Relaxed point defects in PdMg9Si10P20 (I-4)

Each is one defect in a periodic cell, named by the atoms that it adds and removes. Nearby atoms may have rearranged, and its site needn't be the most stable one. Unless it was free, the lattice is the bulk crystal's, which may come from another functional.

One Mg vacancy (Mg17P40Pd2Si20), relaxed in r2SCAN:
79
Lattice="0 0 10.0304 0 -12.8026 0 12.8026 -12.8026 20.0608" pbc="T T T"
Pd 0.023 -12.814 0.08
P 0.438 -8.206 1.313
P 0.722 -1.706 3.75
P 1.78 -5.963 3.801
Si 2.508 -7.755 4.941
Si 0 -12.738 4.954
Mg 1.266 -3.815 5.042
P 3.382 -16.063 6.329
P 1.7 -12.055 6.279
P 0.844 -8.465 6.308
Si 3.864 -5.151 7.446
Mg 0.008 -6.421 7.52
Mg 2.503 -14.023 7.636
Si 1.295 -10.271 7.589
P 3.16 -9.77 8.737
P 4.591 -13.201 8.832
P 2.06 -5.601 8.75
P 0.495 -2.076 8.955
Mg 5.128 -15.39 10.015
Si 3.885 -11.44 10.042
Si 1.318 -3.896 10.041
Mg 2.607 -7.728 10.121
P 2.071 -12.379 11.044
P 7.232 -14.866 11.342
P 4.742 -7.128 11.319
P 3.012 -3.152 11.312
P 5.554 -10.729 11.373
Si 2.511 -14.118 12.497
Mg 6.394 -12.806 12.549
Si 7.688 -16.672 12.623
Si 5.083 -8.914 12.645
Mg 3.901 -5.169 12.676
P 3.111 -9.396 13.564
P 4.322 -13.64 13.746
P 8.461 -11.964 13.743
P 5.903 -17.115 13.997
P 6.887 -8.486 14.011
Mg 3.748 -11.451 14.937
Pd 6.414 -19.21 15.063
Si 5.067 -15.317 15.066
Mg 8.972 -14.063 15.076
Si 7.718 -10.298 15.068
P 8.505 -18.723 16.135
P 4.31 -6.926 16.076
P 5.944 -11.013 16.236
P 6.788 -14.577 16.29
P 9.449 -9.567 16.31
Mg 7.624 -16.701 17.409
Mg 5.179 -8.903 17.419
Si 8.97 -20.519 17.489
Si 6.364 -12.778 17.551
Mg 10.303 -11.565 17.69
P 9.637 -15.803 18.75
P 10.779 -20.082 18.786
P 5.658 -17.523 18.77
P 8.168 -12.376 18.821
P 7.163 -8.109 18.778
Mg 10.223 -17.932 20.03
Si 8.895 -14.116 20.038
Si 11.503 -21.758 20.145
Si 6.427 -19.205 20.055
Mg 7.669 -10.226 20.08
P 10.687 -13.299 21.129
P 8.117 -18.455 21.342
P 12.381 -17.427 21.274
P 9.776 -22.465 21.382
Mg 11.552 -15.31 22.442
Si 10.304 -11.517 22.535
Si 12.792 -19.192 22.6
Mg 8.903 -20.433 22.714
P 12.202 -23.887 23.618
P 9.549 -16.182 23.81
P 11.013 -19.619 23.875
Mg 11.585 -21.856 24.987
Si 10.291 -17.884 25.083
P 11.119 -13.511 26.332
P 11.958 -17.141 26.413
Si 11.509 -15.303 27.644
P 12.328 -23.539 29.048
